Relaxed structures: amorphous C54B26Si11N9 at 2.165 g/cm³

A learned potential made each cell by melting and quenching, and DFT then relaxed it at 0 K.

A cell of the glass, at a fixed density (B25C53N9Si11), relaxed in r2SCAN+rVV10:
98
Lattice="10.0963 0 0 0 10.0963 0 0 0 10.0963" pbc="T T T"
C 8.716 1.498 0.052
C 6.513 0.237 0.225
C 1.449 3.836 0.244
C 1.626 7.571 0.278
Si 1.231 9.467 0.295
C 9.715 2.371 0.467
C 3.186 7.505 0.547
B 3.956 9.317 0.478
C 7.347 1.405 0.593
B 3.949 2.399 0.584
C 5.217 0.106 0.824
N 2.743 10.007 0.961
C 6.78 2.407 1.43
C 0.746 4.178 1.437
B 0.694 7.14 1.47
C 4.651 1.196 1.599
C 9.785 3.154 1.684
B 9.983 9.519 1.741
B 3.089 1.036 1.838
C 5.366 2.445 1.766
Si 2.659 3.394 1.778
C 9.623 8.045 1.992
C 7.368 3.582 2.06
Si 3.272 6.395 2.07
C 8.677 3.927 2.196
B 0.478 5.384 2.256
B 5.052 3.875 2.373
C 6.409 4.458 2.633
C 3.704 4.674 2.585
N 9.616 0.396 2.732
C 9.104 5.196 2.663
C 1.513 6.489 2.705
C 2.184 1.94 2.907
B 8.472 7.61 2.91
Si 0.341 1.917 3.022
C 8.149 6.131 3.035
B 0.631 7.836 3.112
C 6.803 5.688 3.188
N 7.633 8.62 3.57
Si 8.363 0.022 3.811
C 6.002 6.58 3.944
B 6.461 8.059 4.202
B 1.543 6.707 4.298
B 2.76 2.019 4.411
Si 3.672 4.828 4.483
C 1.027 8.127 4.492
N 9.715 2.295 4.605
C 4.85 6.326 4.687
N 3.61 3.065 4.949
B 8.448 1.441 5.076
C 5.436 8.638 5.189
C 2.204 5.678 5.286
B 0.879 9.271 5.312
C 4.539 7.567 5.471
B 5.685 10.015 5.478
C 6.008 1.312 5.631
C 7.19 2.064 5.639
B 2.342 1.008 5.83
B 9.96 1.511 5.917
C 9.885 3.152 5.878
C 0.941 0.365 6.119
Si 4.511 2.159 6.213
C 7.348 3.365 6.248
C 8.623 3.862 6.33
Si 1.147 4.452 6.335
C 2.465 6.714 6.403
C 3.455 7.686 6.377
N 0.038 5.656 6.921
B 8.808 5.27 6.996
C 3.325 1.003 7.054
B 6.259 4.085 7.11
N 4.995 3.483 7.157
Si 1.006 6.883 7.567
N 0.121 8.335 7.573
B 1.008 9.556 7.621
C 7.686 6.081 7.717
Si 3.117 9.114 7.655
C 2.148 4.206 7.844
C 6.486 5.396 7.914
B 8.91 8.404 8.073
C 7.801 7.373 8.237
Si 3.846 3.831 8.36
B 2.86 1.645 8.457
C 5.464 6.054 8.643
C 0.538 0.458 8.809
C 8.365 9.649 8.799
C 6.718 8.057 8.917
C 1.386 1.598 9.026
C 4.262 5.439 9.027
C 5.493 7.448 9.027
C 9.205 0.573 9.185
B 1.685 4.884 9.193
C 1.633 6.462 9.245
N 3.887 2.326 9.267
B 4.086 8.099 9.347
B 3.212 6.44 9.411
C 7.106 9.416 9.363
C 0.859 2.553 9.883

A cell of the glass, at a fixed density (B27C55N9Si11), relaxed in r2SCAN+rVV10:
102
Lattice="10.2095 0 0 0 10.2095 0 0 0 10.2095" pbc="T T T"
B 5.054 0.91 0.09
B 6.642 2.775 0.084
B 8.387 7.948 0.206
N 1.857 6.987 0.251
C 6.916 8.592 0.315
Si 7.492 0.22 0.432
N 5.787 3.908 0.527
B 10.026 0.611 0.64
C 0.134 2.119 0.639
N 6.315 1.453 0.685
Si 3.503 6.54 0.686
C 3.854 1.079 1.015
C 9.06 4.145 1.011
C 9.415 2.812 1.377
C 9.209 7.553 1.456
Si 0.799 7.191 1.615
C 8.886 0.306 1.745
N 3.465 5.114 1.703
C 4.132 7.868 1.783
Si 5.915 8.093 1.764
C 3.096 1.442 1.912
Si 4.944 4.292 1.922
B 8.218 6.423 1.939
C 8.664 4.976 2.023
B 8.733 1.796 2.387
C 6.897 6.778 2.616
B 2.357 4.936 2.686
Si 8.795 8.879 2.743
B 2.539 2.476 2.762
C 3.309 8.166 2.881
C 1.299 6.045 2.987
C 7.04 8.332 3.139
N 2.294 3.624 3.268
C 9.14 4.69 3.326
B 1.87 7.639 3.269
B 5.853 4.538 3.665
C 8.3 2.299 3.76
C 6.529 5.921 3.78
B 0.171 5.468 3.889
B 3.727 9.173 3.875
C 9.009 3.537 4.097
N 9.662 8.483 4.289
B 0.826 8.057 4.534
B 6.846 8.152 4.615
C 4.24 10.171 4.681
C 5.569 3.679 4.851
C 6.867 6.632 4.948
B 7.793 1.957 5.077
C 4.966 0.852 5.318
C 9.84 3.641 5.272
C 0.322 4.901 5.327
B 4.924 2.391 5.473
N 7.236 9.183 5.535
Si 8.863 8.652 5.848
C 1.408 7.774 6.023
C 10.107 2.504 6.057
C 6.012 3.945 6.167
C 7.372 6.194 6.219
Si 6.449 0.232 6.334
B 9.2 1.266 6.267
C 1.13 5.22 6.396
C 7.654 1.674 6.471
C 1.64 6.542 6.676
C 1.944 8.98 6.658
C 9.745 10.068 6.676
B 1.073 0.005 6.759
C 8.318 7.038 6.819
C 1.006 2.577 6.871
C 5.127 3.049 6.861
B 6.984 4.868 6.888
B 1.549 3.972 7.218
C 1.55 1.343 7.427
C 3.007 9.014 7.578
C 2.418 6.596 7.93
C 2.919 1.458 7.987
B 3.671 0.133 8.147
B 7.667 1.888 8.102
C 4.753 3.177 8.15
C 3.371 7.734 8.071
C 8.582 6.822 8.222
C 6.336 10.135 8.157
C 3.392 2.747 8.313
C 2.588 3.973 8.396
C 7.4 4.548 8.377
Si 9.277 9.69 8.444
B 3.185 5.383 8.521
C 4.532 7.396 8.737
C 7.706 0.432 8.773
B 1.021 1.252 8.949
C 8.291 5.558 8.927
C 5.022 0.196 8.953
C 7.397 3.094 8.964
C 8.947 7.935 8.967
Si 5.773 8.661 9.102
Si 5.558 4.551 9.152
B 1.247 3.913 9.283
C 4.421 6.009 9.293
B 1.427 6.32 9.28
N 0.508 5.157 9.431
N 0.271 0.111 9.543
C 0.898 2.537 9.769
B 9.353 4.974 9.898

A cell of the glass, at a fixed density (B25C53N9Si11), relaxed in r2SCAN+rVV10:
98
Lattice="10.0963 0 0 0 10.0963 0 0 0 10.0963" pbc="T T T"
Si 7.154 6.861 0.039
Si 4.952 9.057 0.034
B 5.815 1.485 0.229
B 8.19 2.555 0.236
C 1.953 4.554 0.214
Si 8.051 9.858 0.232
C 6.289 0.062 0.573
B 1.163 5.861 0.608
C 8.653 7.967 0.562
C 4.429 2.09 0.655
Si 2.811 1.246 0.822
C 1.39 2.343 0.938
C 8.576 1.293 1.237
C 2.119 3.728 1.599
B 3.808 8.802 1.622
N 2.748 9.831 1.783
C 4.553 2.94 1.887
Si 6.903 1.171 2.106
Si 10.078 1.932 2.073
C 0.807 5.88 2.101
Si 6.075 6.864 2.108
B 8.716 8.148 2.142
C 3.467 3.69 2.357
B 0.892 4.407 2.482
C 4.374 7.657 2.487
C 5.924 2.77 2.64
B 0.44 7.117 2.628
C 9.675 3.591 2.804
C 10.069 8.481 2.949
B 6.848 4.084 2.958
C 7.433 7.927 3.031
Si 1.508 9.609 3.003
C 8.466 4.172 3.165
N 0.804 1.079 3.368
C 6.206 5.466 3.351
C 6.661 0.256 3.686
B 3.593 4.2 3.835
C 4.111 7.221 3.773
B 7.5 6.536 3.929
C 5.531 2.426 4.033
C 6.903 8.989 3.98
C 8.522 5.301 4.073
B 5.115 6.105 4.312
N 1.963 8.754 4.502
C 5.892 1.142 4.551
B 0.164 1.28 4.64
C 4.553 3.217 4.603
B 2.946 7.706 4.723
C 2.434 4.533 4.911
Si 0.196 8.67 4.883
C 6.579 8.507 5.279
N 9.77 0.135 5.413
C 9.001 5.12 5.424
C 1.712 5.7 5.41
B 0.263 6.044 5.513
C 7.034 7.072 5.51
C 3.792 2.689 5.636
C 5.256 0.7 5.716
C 2.471 3.298 5.679
C 5.723 6.403 5.733
C 0.003 2.448 5.782
N 9.739 7.344 5.784
C 2.764 6.64 5.877
B 8.468 6.628 5.867
B 5.623 9.375 6.142
B 9.214 3.743 6.156
C 4.168 1.467 6.254
C 1.463 2.541 6.267
B 9.567 1.094 6.479
C 3.543 6.331 7.04
C 5.071 6.381 7.007
C 3.239 1.006 7.208
C 1.931 1.529 7.166
N 4.998 8.876 7.314
N 8.723 3.681 7.512
B 0.89 0.736 7.888
B 5.428 7.677 7.929
C 9.4 1.081 8.019
Si 3.642 9.561 8.148
C 2.105 8.495 8.183
Si 5.802 5.268 8.348
C 2.813 6.113 8.288
C 1.049 9.369 8.275
B 9.14 2.594 8.397
C 1.883 7.136 8.644
B 8.477 4.496 8.737
C 9.895 8.976 8.824
C 8.954 9.991 8.775
N 7.437 5.539 8.923
C 4.567 4.376 9.197
B 3.127 4.902 9.261
N 5.815 7.683 9.298
C 9.318 3.527 9.729
C 0.836 6.972 9.68
C 9.862 7.876 9.739
B 5.299 3.222 9.819
C 6.705 2.655 9.974
B 0.764 3.466 10.072

A cell of the glass, at a fixed density (B27C55N9Si11), relaxed in r2SCAN+rVV10:
102
Lattice="10.2095 0 0 0 10.2095 0 0 0 10.2095" pbc="T T T"
B 1.652 2.705 0.057
B 2.882 8.922 0.171
C 5.198 7.907 0.348
C 8.494 0.745 0.515
B 2.443 7.046 0.533
C 0.788 0.239 0.642
B 5.565 3.047 0.592
C 6.518 7.342 0.569
Si 3.32 4.608 0.775
C 1.512 9.26 0.769
C 7.262 1.376 0.96
N 9.852 7.598 1.041
C 3.818 7.872 1.016
N 2.395 3.14 1.207
C 0.947 8.029 1.25
C 9.72 0.587 1.348
B 9.62 6.436 1.937
B 6.983 6.8 1.912
C 5.759 3.083 2.131
B 3.184 6.904 2.13
C 1.674 7.058 2.061
C 8.222 5.979 2.159
C 6.622 1.77 2.337
B 2.931 2.201 2.279
C 4.471 2.277 2.539
C 3.721 5.464 2.529
C 0.762 6.007 2.487
Si 4.948 8.495 2.493
C 9.838 0.823 2.713
C 5.198 1.114 2.733
B 7.959 4.679 2.771
B 5.29 5.581 2.839
C 6.202 4.36 2.874
C 2.221 0.989 3.148
C 5.913 7.072 3.132
C 4.687 10.077 3.226
C 0.874 0.723 3.486
B 7.577 1.834 3.548
B 1.175 4.955 3.468
C 8.726 0.83 3.667
C 2.859 4.989 3.75
C 8.86 3.886 3.765
B 3.222 10.12 3.793
C 10.196 4.167 4.191
B 6.871 4.332 4.263
C 7.719 3.035 4.576
C 0.453 0.128 4.817
C 9.135 0.239 4.819
N 2.732 9.043 4.765
Si 6.546 7.374 4.87
C 3.487 4.884 4.992
B 1.294 8.999 5.075
N 6.809 5.536 5.367
C 0.496 7.949 5.906
Si 0.318 3.862 5.986
Si 5.117 4.851 5.955
N 5.424 8.013 6.047
C 8.189 10.116 5.952
C 7.827 8.655 6.075
B 8.113 5.334 6.167
B 9.139 7.854 6.192
Si 3.768 8.624 6.17
B 0.803 0.912 6.256
B 0.439 6.447 6.312
Si 7.775 2.734 6.408
B 2.825 5.104 6.387
C 1.092 2.367 6.491
C 9.043 6.42 6.627
C 4.128 0.08 6.774
C 1.344 5.29 6.812
C 7.894 0.898 6.888
C 8.804 4.113 6.901
C 5.922 3.459 7.043
B 6.531 8.314 7.014
C 4.555 1.126 7.228
C 4.055 5.427 7.445
C 0.824 0.114 7.648
Si 1.134 8.513 7.579
B 5.574 2.096 7.682
C 2.9 7.937 7.725
B 9.103 5.364 7.783
B 1.413 2.467 7.955
B 3.265 6.477 8.296
C 7.626 0.837 8.37
Si 5 4.28 8.413
C 1.384 1.075 8.604
C 6.391 8.107 8.569
B 9.79 9.809 8.592
Si 1.13 5.116 8.749
N 9.988 8.396 8.69
C 6.535 1.608 8.827
B 3.676 8.731 8.884
N 1.485 3.475 9.017
N 9.696 5.664 9.088
C 5.15 8.387 9.208
C 8.619 0.425 9.297
C 7.279 7.53 9.584
C 2.559 5.945 9.681
Si 9.158 7.256 9.66
C 1.286 1.222 9.963
N 4.749 4.006 10.062
C 6.4 1.903 10.18

A cell of the glass, at a fixed density (B25C53N9Si11), relaxed in r2SCAN+rVV10:
98
Lattice="10.0963 0 0 0 10.0963 0 0 0 10.0963" pbc="T T T"
B 9.219 5.348 0.195
C 8.17 6.472 0.233
C 7.256 9.672 0.48
Si 5.362 6.438 0.795
C 0.244 6.215 0.866
B 9.301 7.388 0.893
N 4.804 0.123 1.044
B 6.182 0.57 1.119
C 1.591 6.16 1.076
B 4.792 8.78 1.078
C 5.9 3.841 1.208
C 8.401 9.799 1.261
C 9.483 8.861 1.405
C 5.403 4.976 1.868
N 5.579 7.807 1.851
C 8.304 0.968 2.009
C 6.966 1.527 2.024
B 6.893 3.102 2.13
C 0.461 9.317 2.203
B 1.569 6.94 2.414
C 9.378 1.63 2.541
B 0.489 0.711 2.669
C 1.528 8.48 2.714
C 8.131 3.89 2.885
C 9.316 3.025 3.033
C 5.601 4.954 3.273
Si 8.68 5.595 3.436
C 1.627 1.231 3.466
B 6.462 1.929 3.458
C 0.434 3.593 3.512
Si 6.119 7.552 3.51
C 1.522 5.937 3.609
C 2.54 9.004 3.557
B 1.667 2.687 3.844
B 6.514 3.797 3.841
N 7.885 7.211 3.752
C 2.596 0.336 3.91
C 0.369 5.045 3.976
B 3.735 8.119 3.993
C 3.822 6.544 4.106
C 5.185 6.006 4.234
C 2.688 5.709 4.291
N 5.048 8.751 4.252
B 5.024 0.075 4.526
C 3.706 0.859 4.635
C 6.255 1.046 4.691
B 8.387 8.224 4.723
C 2.792 3.152 4.792
C 3.789 2.206 5.142
C 2.56 4.569 5.315
Si 7.545 9.955 5.301
C 6.479 3.993 5.447
B 0.948 4.542 5.437
B 5.682 5.459 5.841
Si 5.582 2.367 5.922
C 9.346 7.871 5.953
C 7.733 4.259 6.288
C 7.93 5.796 6.292
C 9.175 6.498 6.34
B 9.039 3.396 6.437
Si 8.98 1.267 6.529
C 6.749 6.482 6.477
C 0.223 8.6 6.712
C 0.185 4.272 6.794
C 6.86 9.049 6.82
C 0.126 5.798 6.862
C 0.262 0 7.032
Si 3.222 4.854 7.02
C 6.714 7.756 7.246
C 4.961 4.95 7.254
C 1.174 6.488 7.519
C 1.218 7.899 7.522
B 7.147 3.87 7.841
B 6.181 1.891 7.902
C 1.245 0.263 7.959
C 7.714 1.186 8.007
B 1.058 4.083 8.073
B 7.125 9.927 8.077
C 1.952 5.435 8.234
B 2.091 9.056 8.239
C 5.785 4.483 8.272
B 7.909 2.542 8.603
C 6.829 7.75 8.818
B 1.444 1.469 8.889
N 5.153 1.8 9.033
N 3.334 9.131 9.006
C 0.949 2.977 9.141
C 7.005 9.007 9.332
Si 3.983 0.597 9.684
Si 9.312 3.449 9.701
Si 5.057 3.451 9.671
C 6.909 6.647 9.789
N 2.542 1.489 9.85
B 2.356 2.914 9.89
Si 2.747 5.52 9.885
N 3.999 6.681 9.867
B 3.928 8.122 9.874
N 3.386 3.899 9.998

A cell of the glass, at a fixed density (B27C55N9Si11), relaxed in r2SCAN+rVV10:
102
Lattice="10.2095 0 0 0 10.2095 0 0 0 10.2095" pbc="T T T"
N 10.187 7.861 0
Si 9.1 0.949 0.147
C 6.13 1.993 0.053
C 5.427 9.876 0.05
C 2.559 3.865 0.446
N 9.593 5.424 0.488
C 4.121 6.192 0.483
B 5.285 8.451 0.65
C 1.616 1.272 0.849
Si 10.059 3.728 0.822
C 5.757 0.771 0.859
B 10.15 6.745 0.928
C 1.155 10.066 0.873
C 3.248 3.691 1.679
C 8.511 0.781 1.876
C 4.576 5.857 1.866
C 2.336 1.387 2.044
C 1.524 9.406 2.11
C 5.623 8.149 2.168
B 7.227 0.164 2.322
C 5.766 0.649 2.32
C 3.094 2.48 2.413
C 4.217 4.577 2.359
C 0.507 6.914 2.396
B 8.964 1.998 2.46
C 5.473 6.788 2.646
C 2.222 0.196 2.83
C 9.724 3.228 2.761
C 1.279 8.106 2.763
C 6.199 9.299 2.878
C 0.389 5.819 3.341
B 5.063 1.306 3.528
B 4.782 3.687 3.543
C 3.873 2.378 3.642
B 9.585 4.548 3.712
C 6.32 6.364 3.752
C 0.418 3.134 4.012
C 6.159 3.761 4.112
B 7.001 5.018 4.054
C 1.851 8.052 4.09
C 2.463 0.184 4.193
C 1.422 5.637 4.301
B 6.373 9.557 4.429
B 3.222 1.431 4.732
C 2.185 6.762 4.659
B 1.302 4.129 4.751
C 5.626 0.661 4.858
C 8.379 4.683 4.866
C 2.164 9.201 4.874
C 6.852 2.858 4.995
C 6.774 1.5 5.334
B 3.469 7.03 5.319
Si 6.301 7.205 5.421
C 8.017 3.391 5.551
C 7.134 8.857 5.589
Si 0.17 2.224 5.68
N 4.606 7.483 5.855
C 8.655 8.754 5.889
B 9.09 10.17 6.145
B 4.73 0.634 6.229
C 7.845 1.077 6.243
N 3.516 1.394 6.189
N 1.437 3.522 6.168
B 9.469 7.525 6.286
Si 8.644 5.737 6.376
C 0.322 0.523 6.547
C 8.625 2.476 6.546
Si 1.486 9.181 6.627
B 6.798 9.908 6.716
N 6.958 6.305 6.759
Si 2.575 2.466 7.219
C 0.468 7.758 7.273
C 5.339 9.956 7.417
Si 4.427 8.291 7.466
N 2.728 8.366 7.705
Si 0.936 4.337 7.812
C 9.35 4.713 7.825
B 1.86 7.163 7.842
C 3.862 3.564 7.889
B 0.224 0.915 8.089
B 9.224 3.065 8.103
C 3.653 5.033 8.089
B 6.805 6.918 8.074
C 2.288 5.638 8.327
C 4.896 5.618 8.307
C 5.046 3.154 8.472
B 1.051 2.39 8.563
C 5.247 7.032 8.596
Si 9.416 8.153 8.644
B 5.245 0.356 8.847
B 5.825 4.462 8.814
N 8.01 7.086 8.887
C 9.653 10.017 9.026
C 5.351 1.91 9.081
Si 8.519 5.449 9.317
N 7.044 4.447 9.56
C 8.834 2.694 9.803
B 3.001 5.245 9.94
B 7.315 3.077 10.046
C 4.863 7.224 10.052
B 1.599 2.627 10.193
B 0.322 9.271 10.166
